Relaxed structures: I4/mcm Zr2Ni(110) on Pa-3 PdSb2(100)

5 cells of Zr2Ni(110) on 3 of PdSb2(100), with [1-13] along [011]; the film is strained by +4.8% and +1.1% in the plane and −3.3% along its normal. The learned potential PET-MAD placed the film on the substrate, for up to three pairs of terminations. DFT then relaxed up to 6 Å on each side of the interface, with the rest of the substrate held and the rest of the film rigid, and the same atoms of each slab alone.

The interface (30 Ni, 24 Pd, 48 Sb and 60 Zr atoms), relaxed in r2SCAN+rVV10:
162
Lattice="6.4948 6.4948 0 -12.9896 6.4948 0 0 0 38.4" pbc="T T F"
Sb -0.945 1.539 6.985
Sb -8.805 4.782 6.981
Sb -2.31 4.782 6.981
Sb 4.185 4.782 6.981
Sb -7.439 8.034 6.985
Sb -0.945 8.034 6.985
Pd -9.701 7.057 7.947
Pd -3.206 7.057 7.947
Pd 3.288 7.057 7.947
Pd -6.542 3.813 7.953
Pd -0.047 3.813 7.953
Pd -6.542 10.308 7.953
Sb -4.092 2.986 8.354
Sb 2.402 2.986 8.354
Sb -12.15 6.236 8.354
Sb -5.655 6.236 8.354
Sb 0.84 6.236 8.354
Sb -4.092 9.48 8.354
Sb -0.89 2.385 10.059
Sb -8.851 5.631 10.054
Sb -2.357 5.631 10.054
Sb 4.138 5.631 10.054
Sb -7.385 8.88 10.059
Sb -0.89 8.88 10.059
Pd -3.272 3.265 10.898
Pd 3.223 3.265 10.898
Pd -12.965 6.514 10.9
Pd -6.47 6.514 10.9
Pd 0.025 6.514 10.9
Pd -3.272 9.76 10.898
Sb -5.674 4.068 11.694
Sb 0.821 4.068 11.694
Sb -10.563 7.316 11.694
Sb -4.068 7.316 11.694
Sb 2.426 7.316 11.694
Sb -5.674 10.563 11.694
Sb -0.796 0.768 13.339
Sb -2.44 3.984 13.307
Sb -0.765 7.205 13.308
Sb -2.48 10.43 13.326
Sb -8.856 10.578 13.321
Sb -7.341 7.268 13.354
Pd -0.018 9.627 14.029
Pd -9.723 6.353 14.106
Pd -3.192 6.432 14.066
Pd 3.24 6.469 14.121
Pd -0.061 3.218 14.169
Pd -6.503 9.645 14.153
Sb -5.566 5.493 14.601
Sb -10.66 8.778 14.568
Sb -4.106 8.778 14.948
Sb -5.687 12.03 14.931
Sb -4.046 2.368 14.98
Sb 0.826 5.607 15.023
Sb -2.249 5.614 16.468
Sb 4.111 5.775 16.534
Sb -0.767 9.11 16.528
Sb -0.962 2.617 16.784
Sb -8.948 5.676 16.857
Sb -7.115 8.762 16.953
Sb -10.82 7.846 17.253
Pd -3.258 9.66 17.342
Pd -0.094 0.077 17.356
Sb -5.642 4.926 17.409
Pd 0.029 6.676 17.494
Pd -3.372 3.495 17.603
Pd -9.363 9.953 17.715
Sb 2.426 7.592 18.247
Sb 1.309 4.404 18.372
Sb -5.507 10.873 18.407
Pd -7.161 6.617 18.645
Sb -2.427 7.467 18.672
Zr -1.306 4.462 19.58
Zr 0.166 9.288 19.571
Zr -0.095 1.586 19.68
Zr 4.216 5.678 19.67
Zr -5.083 8.241 19.746
Zr -9.936 6.948 19.829
Zr -4.223 5.352 19.887
Zr -2.789 10.535 19.887
Zr -7.87 9.303 19.952
Zr 1.031 6.404 20.49
Zr -3.267 2.266 20.848
Zr 2.088 3.522 21.128
Zr -5.784 11.46 21.201
Zr -7.137 6.131 21.272
Zr -2.031 7.439 21.446
Ni -5.286 4.167 21.837
Ni 5.369 6.92 21.765
Ni -11.607 7.541 21.83
Ni -2.781 4.792 21.91
Ni -3.929 9.412 21.933
Ni -1.269 10.039 21.892
Ni 3 6.309 21.992
Ni -9.081 8.173 21.96
Ni -6.456 8.806 21.991
Ni -0.44 5.384 22.11
Zr -0.696 2.901 22.526
Zr -9.735 5.554 22.697
Zr -4.633 6.833 22.733
Zr 0.653 8.266 22.728
Zr -8.391 10.828 22.681
Zr 1.476 5.234 23.996
Zr -3.731 3.837 24.13
Zr -12.776 6.466 24.114
Zr -10.639 8.716 24.13
Zr -6.747 4.764 24.167
Zr 3.687 7.455 24.174
Zr -7.605 7.738 24.178
Zr -2.436 9.065 24.188
Zr -5.451 10.021 24.159
Zr -1.606 6.114 24.264
Zr -0.687 3.029 25.624
Zr -9.779 5.627 25.624
Zr -4.583 6.926 25.624
Zr 0.612 8.225 25.624
Zr -8.48 10.823 25.624
Ni -5.235 4.327 26.358
Ni -2.637 4.978 26.356
Ni -0.039 5.626 26.358
Ni 2.559 6.277 26.356
Ni 5.157 6.925 26.358
Ni -11.73 7.576 26.356
Ni -9.132 8.224 26.358
Ni -6.534 8.875 26.356
Ni -3.936 9.523 26.358
Ni -1.338 10.174 26.356
Zr -3.284 2.381 27.089
Zr 1.912 3.68 27.089
Zr -7.181 6.278 27.089
Zr -1.985 7.577 27.089
Zr -5.882 11.474 27.089
Zr -0.25 1.553 28.604
Zr -6.324 3.205 28.603
Zr -1.128 4.504 28.603
Zr -4.146 5.45 28.604
Zr 4.068 5.803 28.603
Zr 1.049 6.749 28.604
Zr -10.221 7.102 28.603
Zr -5.025 8.401 28.603
Zr -8.043 9.347 28.604
Zr -2.847 10.646 28.604
Zr -3.283 2.37 30.011
Zr 1.913 3.669 30.011
Zr -7.18 6.267 30.011
Zr -1.984 7.566 30.011
Zr -5.881 11.462 30.011
Ni -5.226 4.327 30.768
Ni -2.635 4.973 30.781
Ni -0.03 5.626 30.768
Ni 2.561 6.272 30.781
Ni 5.166 6.925 30.768
Ni -11.728 7.571 30.781
Ni -9.123 8.224 30.768
Ni -6.532 8.87 30.781
Ni -3.927 9.523 30.768
Ni -1.336 10.168 30.781
Zr -0.685 3.034 31.397
Zr -9.778 5.631 31.397
Zr -4.582 6.93 31.397
Zr 0.614 8.229 31.397
Zr -8.479 10.827 31.397

The strained slab of I4/mcm Zr2Ni(110) alone (30 Ni and 60 Zr atoms), relaxed in r2SCAN+rVV10:
90
Lattice="6.4948 6.4948 0 -12.9896 6.4948 0 0 0 25.6" pbc="T T F"
Zr -0.287 1.586 7.14
Zr -1.113 4.415 7.14
Zr -4.185 5.482 7.14
Zr 4.086 5.713 7.14
Zr 1.013 6.781 7.141
Zr -10.204 7.013 7.14
Zr -5.008 8.311 7.14
Zr -8.081 9.379 7.14
Zr 0.187 9.61 7.14
Zr -2.885 10.678 7.14
Zr -3.297 2.35 8.251
Zr 1.899 3.649 8.252
Zr -7.194 6.247 8.251
Zr -1.998 7.546 8.251
Zr -5.895 11.443 8.251
Ni -5.246 4.298 9.107
Ni -2.648 4.948 9.098
Ni -0.049 5.597 9.106
Ni 2.548 6.247 9.098
Ni 5.146 6.896 9.107
Ni -11.741 7.546 9.098
Ni -9.143 8.195 9.107
Ni -6.545 8.845 9.098
Ni -3.946 9.494 9.106
Ni -1.349 10.144 9.098
Zr -0.699 2.999 9.881
Zr -9.792 5.597 9.881
Zr -4.596 6.896 9.881
Zr 0.6 8.194 9.881
Zr -8.493 10.793 9.881
Zr -3.723 3.827 11.295
Zr -6.767 4.768 11.295
Zr 1.472 5.126 11.295
Zr -1.571 6.067 11.295
Zr -12.816 6.425 11.295
Zr 3.624 7.366 11.295
Zr -7.62 7.724 11.295
Zr -10.664 8.665 11.296
Zr -2.424 9.023 11.295
Zr -5.468 9.963 11.295
Zr -0.698 2.997 12.778
Zr -9.791 5.595 12.778
Zr -4.595 6.894 12.778
Zr 0.601 8.193 12.778
Zr -8.492 10.791 12.778
Ni -5.247 4.295 13.511
Ni -2.649 4.946 13.51
Ni -0.051 5.593 13.511
Ni 2.547 6.245 13.51
Ni 5.145 6.892 13.511
Ni -11.742 7.544 13.51
Ni -9.144 8.191 13.511
Ni -6.546 8.843 13.51
Ni -3.948 9.49 13.511
Ni -1.35 10.142 13.51
Zr -3.296 2.349 14.242
Zr 1.9 3.648 14.242
Zr -7.193 6.246 14.242
Zr -1.997 7.545 14.242
Zr -5.894 11.442 14.242
Zr -0.261 1.521 15.757
Zr -6.336 3.173 15.757
Zr -1.14 4.472 15.757
Zr -4.158 5.418 15.757
Zr 4.056 5.771 15.757
Zr 1.038 6.717 15.757
Zr -10.233 7.07 15.757
Zr -5.037 8.368 15.757
Zr -8.055 9.315 15.757
Zr -2.859 10.614 15.757
Zr -3.295 2.337 17.165
Zr 1.901 3.636 17.165
Zr -7.192 6.234 17.165
Zr -1.996 7.533 17.165
Zr -5.893 11.43 17.165
Ni -5.238 4.295 17.922
Ni -2.647 4.94 17.935
Ni -0.042 5.594 17.922
Ni 2.549 6.239 17.935
Ni 5.154 6.893 17.922
Ni -11.74 7.538 17.935
Ni -9.135 8.192 17.922
Ni -6.544 8.837 17.935
Ni -3.939 9.491 17.922
Ni -1.348 10.136 17.935
Zr -0.697 3.001 18.55
Zr -9.79 5.599 18.55
Zr -4.594 6.898 18.55
Zr 0.602 8.197 18.55
Zr -8.491 10.795 18.55

The interface (30 Ni, 24 Pd, 48 Sb and 60 Zr atoms), relaxed in r2SCAN+rVV10:
162
Lattice="6.4948 6.4948 0 -12.9896 6.4948 0 0 0 38.4" pbc="T T F"
Sb -0.945 1.539 7.097
Sb -8.805 4.782 7.094
Sb -2.31 4.782 7.094
Sb 4.185 4.782 7.094
Sb -7.439 8.034 7.097
Sb -0.945 8.034 7.097
Pd -6.542 3.813 8.066
Pd -0.047 3.813 8.066
Pd -9.701 7.057 8.059
Pd -3.206 7.057 8.059
Pd 3.288 7.057 8.059
Pd -6.542 10.308 8.066
Sb -4.092 2.986 8.466
Sb 2.402 2.986 8.466
Sb -12.15 6.236 8.466
Sb -5.655 6.236 8.466
Sb 0.84 6.236 8.466
Sb -4.092 9.48 8.466
Sb -0.89 2.385 10.171
Sb -8.851 5.631 10.166
Sb -2.357 5.631 10.166
Sb 4.138 5.631 10.166
Sb -7.385 8.88 10.171
Sb -0.89 8.88 10.171
Pd -3.272 3.265 11.01
Pd 3.223 3.265 11.01
Pd -12.965 6.514 11.012
Pd -6.47 6.514 11.012
Pd 0.025 6.514 11.012
Pd -3.272 9.76 11.01
Sb -5.674 4.068 11.806
Sb 0.821 4.068 11.806
Sb -10.563 7.316 11.806
Sb -4.068 7.316 11.806
Sb 2.426 7.316 11.806
Sb -5.674 10.563 11.806
Sb -0.779 0.816 13.412
Sb -8.917 10.517 13.381
Sb -2.35 10.547 13.392
Sb -2.494 3.969 13.496
Sb -7.225 7.251 13.467
Sb -0.817 7.275 13.457
Pd 0.001 3.258 14.213
Pd -9.683 6.504 14.2
Pd 3.25 6.498 14.183
Pd -6.477 9.71 14.221
Pd -3.274 6.398 14.277
Pd 0.057 9.706 14.289
Sb -4.048 8.843 14.856
Sb -10.558 8.902 14.981
Sb -5.626 12.151 15.034
Sb 0.841 5.66 15.063
Sb -4.037 2.327 15.266
Sb -5.694 5.597 15.252
Sb 4.421 5.535 16.28
Sb -0.755 2.752 16.738
Sb -8.838 5.907 16.669
Sb -0.856 8.827 16.67
Sb -7.101 8.935 16.729
Sb -2.645 5.495 16.815
Pd -3.222 9.995 17.142
Pd -9.521 9.823 17.312
Pd 0.105 0.235 17.422
Pd -0.222 6.382 17.422
Pd -3.245 3.018 17.873
Pd -6.568 6.527 17.873
Sb 1.37 4.433 18.328
Sb -4.292 7.957 18.263
Sb -10.364 7.624 18.435
Sb -5.439 11.024 18.514
Sb -5.991 3.935 18.578
Sb 3.994 6.992 18.624
Zr 1.178 7.333 19.506
Zr -0.172 2.14 19.616
Zr -3.725 5.551 19.556
Zr -7.776 9.545 19.574
Zr -2.558 10.896 19.629
Ni 3.185 5.14 20.245
Ni 5.769 5.794 20.26
Ni -8.464 6.992 20.273
Ni -5.848 7.724 20.338
Ni -11.179 6.339 20.382
Ni -4.463 3.139 20.471
Ni -2.01 3.858 20.505
Ni 0.464 4.764 20.544
Ni -3.208 8.375 20.479
Ni -0.647 9.07 20.483
Zr 2.544 2.611 21.109
Zr -6.496 5.278 21.223
Zr -1.328 6.541 21.308
Zr -5.259 10.276 21.32
Zr 3.861 7.782 21.361
Zr -9.601 6.032 22.547
Zr -8.246 11.183 22.515
Zr 0.387 0.452 22.59
Zr 1.749 5.625 22.63
Zr -4.382 7.334 22.611
Zr -7.436 8.214 22.586
Zr 0.83 8.65 22.642
Zr -0.449 3.444 22.659
Zr -3.494 4.381 22.668
Zr -2.198 9.558 22.667
Zr 2.569 2.58 24.093
Zr -6.53 5.202 24.125
Zr -5.249 10.384 24.149
Zr -1.338 6.498 24.178
Zr 3.866 7.754 24.175
Ni -4.585 3.234 24.839
Ni -1.987 3.882 24.841
Ni 0.61 4.533 24.839
Ni 3.209 5.181 24.841
Ni 5.806 5.832 24.839
Ni -11.08 6.48 24.841
Ni -8.482 7.131 24.839
Ni -5.884 7.779 24.841
Ni -3.286 8.43 24.839
Ni -0.688 9.078 24.841
Zr -0.037 1.937 25.572
Zr -3.934 5.834 25.572
Zr 1.262 7.133 25.572
Zr -7.831 9.73 25.572
Zr -2.635 11.03 25.572
Zr -3.069 2.762 27.067
Zr -6.1 3.704 27.066
Zr 2.127 4.061 27.067
Zr -0.904 5.003 27.066
Zr 4.291 6.302 27.066
Zr -6.966 6.659 27.067
Zr -9.997 7.601 27.066
Zr -1.77 7.957 27.067
Zr -4.801 8.899 27.066
Zr -5.667 11.854 27.067
Zr -0.036 1.931 28.525
Zr -3.933 5.828 28.525
Zr 1.263 7.127 28.525
Zr -7.83 9.725 28.525
Zr -2.634 11.024 28.525
Ni -4.581 3.228 29.292
Ni -1.982 3.878 29.304
Ni 0.615 4.527 29.292
Ni 3.214 5.177 29.304
Ni 5.811 5.826 29.292
Ni -11.074 6.476 29.304
Ni -8.478 7.125 29.292
Ni -5.879 7.775 29.304
Ni -3.282 8.424 29.292
Ni -0.683 9.074 29.304
Zr 2.562 2.579 30.163
Zr -6.531 5.177 30.163
Zr -1.335 6.476 30.163
Zr 3.86 7.775 30.163
Zr -5.232 10.373 30.163
Zr 0.371 0.523 31.296
Zr -0.431 3.331 31.299
Zr -3.525 4.42 31.296
Zr 1.67 5.719 31.296
Zr -9.524 5.928 31.299
Zr -4.328 7.227 31.299
Zr -7.422 8.317 31.296
Zr 0.868 8.527 31.299
Zr -2.227 9.616 31.296
Zr -8.225 11.124 31.299

The strained slab of I4/mcm Zr2Ni(110) alone (30 Ni and 60 Zr atoms), relaxed in r2SCAN+rVV10:
90
Lattice="6.4948 6.4948 0 -12.9896 6.4948 0 0 0 25.6" pbc="T T F"
Zr -0.029 1.951 7.109
Zr -3.926 5.848 7.109
Zr 1.27 7.147 7.109
Zr -7.823 9.745 7.109
Zr -2.627 11.044 7.109
Ni -4.577 3.251 7.685
Ni -1.978 3.9 7.665
Ni 0.619 4.55 7.685
Ni 3.218 5.199 7.665
Ni 5.815 5.849 7.685
Ni -11.07 6.498 7.665
Ni -8.474 7.148 7.685
Ni -5.874 7.797 7.665
Ni -3.278 8.447 7.685
Ni -0.679 9.096 7.665
Zr 2.568 2.602 8.473
Zr -6.525 5.2 8.473
Zr -1.329 6.499 8.473
Zr 3.867 7.798 8.473
Zr -5.226 10.396 8.473
Zr 0.408 0.476 9.853
Zr -0.467 3.427 9.853
Zr -3.489 4.373 9.853
Zr 1.707 5.672 9.853
Zr -9.56 6.025 9.853
Zr -4.364 7.324 9.853
Zr -7.386 8.27 9.853
Zr 0.832 8.623 9.853
Zr -2.19 9.569 9.853
Zr -8.261 11.221 9.853
Zr 2.569 2.601 11.392
Zr -6.524 5.199 11.392
Zr -1.328 6.497 11.392
Zr 3.868 7.796 11.392
Zr -5.225 10.394 11.392
Ni -4.576 3.251 12.086
Ni -1.978 3.898 12.088
Ni 0.619 4.55 12.086
Ni 3.218 5.197 12.088
Ni 5.815 5.849 12.086
Ni -11.071 6.496 12.088
Ni -8.473 7.148 12.086
Ni -5.875 7.795 12.088
Ni -3.277 8.447 12.086
Ni -0.679 9.094 12.088
Zr -0.028 1.953 12.819
Zr -3.925 5.85 12.819
Zr 1.271 7.149 12.819
Zr -7.822 9.747 12.819
Zr -2.626 11.046 12.819
Zr -3.06 2.778 14.314
Zr -6.091 3.72 14.313
Zr 2.136 4.077 14.314
Zr -0.895 5.019 14.313
Zr 4.3 6.318 14.313
Zr -6.957 6.675 14.314
Zr -9.988 7.617 14.313
Zr -1.761 7.974 14.314
Zr -4.792 8.916 14.313
Zr -5.658 11.871 14.314
Zr -0.027 1.948 15.772
Zr -3.924 5.845 15.772
Zr 1.272 7.143 15.772
Zr -7.821 9.741 15.772
Zr -2.625 11.04 15.772
Ni -4.572 3.245 16.539
Ni 0.624 4.544 16.539
Ni 5.82 5.843 16.539
Ni -8.469 7.142 16.539
Ni -3.273 8.441 16.539
Ni -1.973 3.895 16.551
Ni 3.223 5.194 16.551
Ni -11.065 6.493 16.551
Ni -5.87 7.792 16.551
Ni -0.674 9.091 16.551
Zr 2.571 2.596 17.41
Zr -6.522 5.194 17.41
Zr -1.326 6.493 17.41
Zr 3.869 7.792 17.41
Zr -5.223 10.389 17.41
Zr 0.381 0.54 18.543
Zr -0.422 3.347 18.546
Zr -3.516 4.436 18.543
Zr 1.679 5.735 18.543
Zr -9.515 5.945 18.546
Zr -4.319 7.244 18.546
Zr -7.413 8.333 18.543
Zr 0.877 8.543 18.546
Zr -2.217 9.632 18.543
Zr -8.216 11.141 18.546
